Relaxed structures from a DFT study of the aqueous cleavage of the Si-O bond of Si(NHSiH3)2(OH)-OSiH3 (a cluster model of silicon oxynitride) by F⁻; 3 further explicit waters

They can include metastable forms and fragments. Learned potentials proposed many of the starting structures.

The reactants' complex (1 F, 18 H, 2 N, 5 O and 4 Si atoms, charge -1, singlet), relaxed in B3LYP-D4 in a continuum of water:
30
pbc="F F F"
O 1.118 1.072 1.191
Si 0.908 0.071 -0.077
N -0.389 -1.036 0.008
Si -0.294 -2.748 0.211
N 0.688 0.982 -1.525
Si 0.098 0.291 -3.011
O 2.255 -0.867 -0.126
Si 3.653 -1.209 0.666
F -0.788 2.572 1.906
O -3.162 0.344 0.06
O -1.653 2.645 -0.574
O -2.384 0.698 2.736
H 0.371 1.689 1.481
H -1.338 -0.644 -0.03
H -1.674 -3.26 0.406
H 0.529 -3.125 1.39
H 0.301 -3.432 -0.967
H 1.302 1.791 -1.641
H -1.375 0.122 -2.968
H 0.446 1.223 -4.112
H 0.698 -1.038 -3.294
H 4.609 -0.083 0.532
H 3.389 -1.454 2.106
H 4.235 -2.426 0.055
H -2.717 1.156 -0.273
H -2.992 0.385 1.028
H -0.902 2.186 -1.002
H -1.364 2.713 0.375
H -1.815 -0.046 2.983
H -1.754 1.425 2.466

The products' complex (1 F, 18 H, 2 N, 5 O and 4 Si atoms, charge -1, singlet), relaxed in B3LYP-D4 in a continuum of water:
30
pbc="F F F"
O 1.097 0.475 -0.191
Si -0.174 1.425 -0.29
N -1.025 1.355 -1.784
Si -1.339 -0.01 -2.798
N -1.311 1.153 0.972
Si -3.029 1.017 0.826
O 0.841 -1.758 1.018
Si -0.626 -2.288 1.542
F 0.317 2.985 -0.177
O 3.086 -1.118 2.591
O 3.327 1.226 1.049
O 2.42 -0.33 -2.367
H 0.913 -0.858 0.527
H -1.41 2.243 -2.112
H -0.922 -1.23 -2.068
H -0.601 0.051 -4.088
H -2.785 -0.106 -3.128
H -0.944 1.081 1.922
H -3.435 -0.109 -0.053
H -3.653 2.246 0.268
H -3.58 0.781 2.184
H -1.11 -1.531 2.726
H -1.657 -2.203 0.477
H -0.453 -3.708 1.937
H 3.282 -0.282 2.112
H 2.292 -1.453 2.122
H 4.038 1.178 0.392
H 2.495 0.986 0.547
H 1.91 -0.03 -1.564
H 2.037 -1.189 -2.593

An intermediate (1 F, 18 H, 2 N, 5 O and 4 Si atoms, charge -1, singlet), relaxed in B3LYP-D4 in a continuum of water:
30
pbc="F F F"
O -0.799 1.293 0.777
Si 0.031 0.712 -0.595
N -0.514 1.171 -2.181
Si -1.575 0.265 -3.186
N 1.466 -0.272 -0.341
Si 1.498 -1.98 -0.624
O -0.965 -0.733 -0.63
Si -2.235 -1.407 0.121
F 1.05 2.177 -0.537
O -0.637 0.23 3.297
O 2.029 -0.062 2.515
O 2.479 2.636 1.78
H -0.52 2.186 1.028
H -0.128 2.026 -2.577
H -1.746 1.042 -4.447
H -2.935 0.066 -2.616
H -1.067 -1.078 -3.571
H 2.354 0.206 -0.491
H 1.005 -2.413 -1.957
H 0.765 -2.749 0.412
H 2.928 -2.392 -0.54
H -1.897 -1.847 1.502
H -3.399 -0.486 0.215
H -2.658 -2.608 -0.647
H -0.781 0.558 2.375
H -1.104 -0.618 3.336
H 1.822 -0.195 1.56
H 1.14 -0.023 2.933
H 2.005 2.561 0.927
H 2.387 1.734 2.16
